Relaxed structures: In0.25Ga0.75As0.875Sb0.125/In0.375Al0.5Ga0.125As on In0.25Al0.75As(001)

Each layer is strained to the substrate's lattice, and an alloy is one quasirandom cell.

Bulk In0.25Ga0.75As0.875Sb0.125, strained in its (001) plane (14 As, 12 Ga, 4 In and 2 Sb atoms), relaxed in r2SCAN+rVV10:
32
Lattice="8.1614 0 0 0 8.1614 0 0 0 11.7268" pbc="T T T"
In 0.02 0.022 0.692
Ga 4.062 0.019 0.714
Ga 0 4.047 0.703
Ga 4.078 4.062 0.726
As 6.025 0.117 2.147
As 6.117 3.973 2.061
As 2.044 4.065 2.145
As 2.135 0.015 2.232
In 6.153 6.093 3.53
Ga 2.087 2.059 3.635
Ga 6.069 2.081 3.608
Ga 2.037 6.103 3.559
As 8.143 2.065 4.922
As 0.094 6.095 5.003
As 4.098 2.079 5.138
Sb 4.024 6.098 5.232
In 8.081 0.02 6.52
Ga 4.153 0.119 6.635
In 0.015 4.056 6.615
Ga 4.075 3.976 6.716
Sb 2.092 0.023 8.187
As 6.054 0.015 8.174
As 2.124 4.048 8.176
As 6.043 4.062 8.154
Ga 6.082 2.057 9.578
Ga 2.086 6.016 9.633
Ga 6.071 6.1 9.564
Ga 2.061 2.138 9.656
As 8.149 2.143 10.924
As 8.147 6.012 10.944
As 4.075 2.054 11.04
As 4.092 6.106 11.068

A superlattice of the two layers (12 Al, 45 As, 21 Ga, 15 In and 3 Sb atoms), relaxed in r2SCAN:
96
Lattice="8.1614 0 0 0 8.1614 0 0 0 35.19" pbc="T T T"
Ga 4.097 0.028 0.707
In 8.151 0.041 0.703
Ga 8.152 4.027 0.689
Ga 4.087 4.058 0.71
As 6.118 3.959 2.065
As 2.045 4.058 2.121
As 2.14 0.023 2.198
As 6.022 0.121 2.185
Ga 2.038 6.106 3.534
In 6.155 6.079 3.533
Ga 2.09 2.058 3.62
Ga 6.07 2.085 3.628
As 8.153 2.065 4.925
As 0.102 6.092 4.994
As 4.09 2.08 5.139
Sb 4.017 6.096 5.221
In 8.085 0.014 6.516
Ga 4.148 0.116 6.628
In 0.019 4.057 6.617
Ga 4.069 3.978 6.714
Sb 2.094 0.019 8.187
As 6.051 0.012 8.165
As 2.127 4.05 8.179
As 6.038 4.06 8.15
Ga 6.077 2.052 9.576
Ga 2.088 6.015 9.638
Ga 6.064 6.1 9.561
Ga 2.064 2.136 9.654
As 8.148 2.144 10.91
As 8.143 6.008 10.933
As 4.072 2.047 11.053
As 4.09 6.109 11.079
In 0.026 0.021 12.396
Ga 8.155 4.045 12.42
Ga 4.051 0.015 12.472
Ga 4.079 4.061 12.461
As 6.125 3.977 13.794
As 6.049 0.115 13.864
As 2.03 4.065 13.863
As 2.102 0.008 13.98
Ga 6.097 2.07 15.327
Ga 2.003 6.084 15.303
In 6.179 6.105 15.259
Ga 2.059 2.072 15.363
As 8.136 2.123 16.71
As 4.104 2.063 16.805
As 0.08 6.031 16.805
Sb 4.026 6.116 16.92
Al 8.137 4.05 18.233
In 8.133 0.024 18.277
Al 4.111 0.139 18.34
Al 4.107 3.957 18.357
As 2.012 4.026 19.597
As 2.135 0.048 19.721
As 6.148 4.063 19.754
As 6.029 0.025 19.872
In 2.081 6.08 21.197
Al 6.092 6.092 21.214
In 2.046 2.08 21.3
Ga 6.117 2.078 21.254
As 8.073 6.122 22.641
As 8.055 2.045 22.722
As 4.188 2.152 22.779
As 4.181 6.009 22.753
Al 4.117 4.086 24.264
In 8.133 4.105 24.289
In 8.132 8.143 24.283
In 4.113 8.157 24.257
As 2.156 4.092 25.753
As 6.005 4.09 25.802
As 2.049 8.158 25.863
As 6.115 8.157 25.912
Ga 2.081 2.075 27.205
Al 6.093 2.073 27.198
Al 2.08 6.095 27.211
Al 6.089 6.093 27.208
As 8.149 2.154 28.535
As 8.149 6.005 28.524
As 4.102 6.13 28.645
As 4.107 2.038 28.653
Al 4.111 4.09 30.023
Al 8.119 4.086 30.037
In 8.109 8.156 30.014
Al 4.119 8.157 30.057
As 2.045 4.105 31.307
As 2.124 8.138 31.421
As 6.097 4.094 31.504
As 6.027 8.153 31.622
In 2.075 2.077 32.908
Ga 6.079 2.078 32.965
In 2.066 6.083 32.994
Al 6.091 6.087 32.999
As 8.09 2.13 34.354
As 4.142 2.053 34.481
As 8.064 6.022 34.452
As 4.174 6.113 34.541
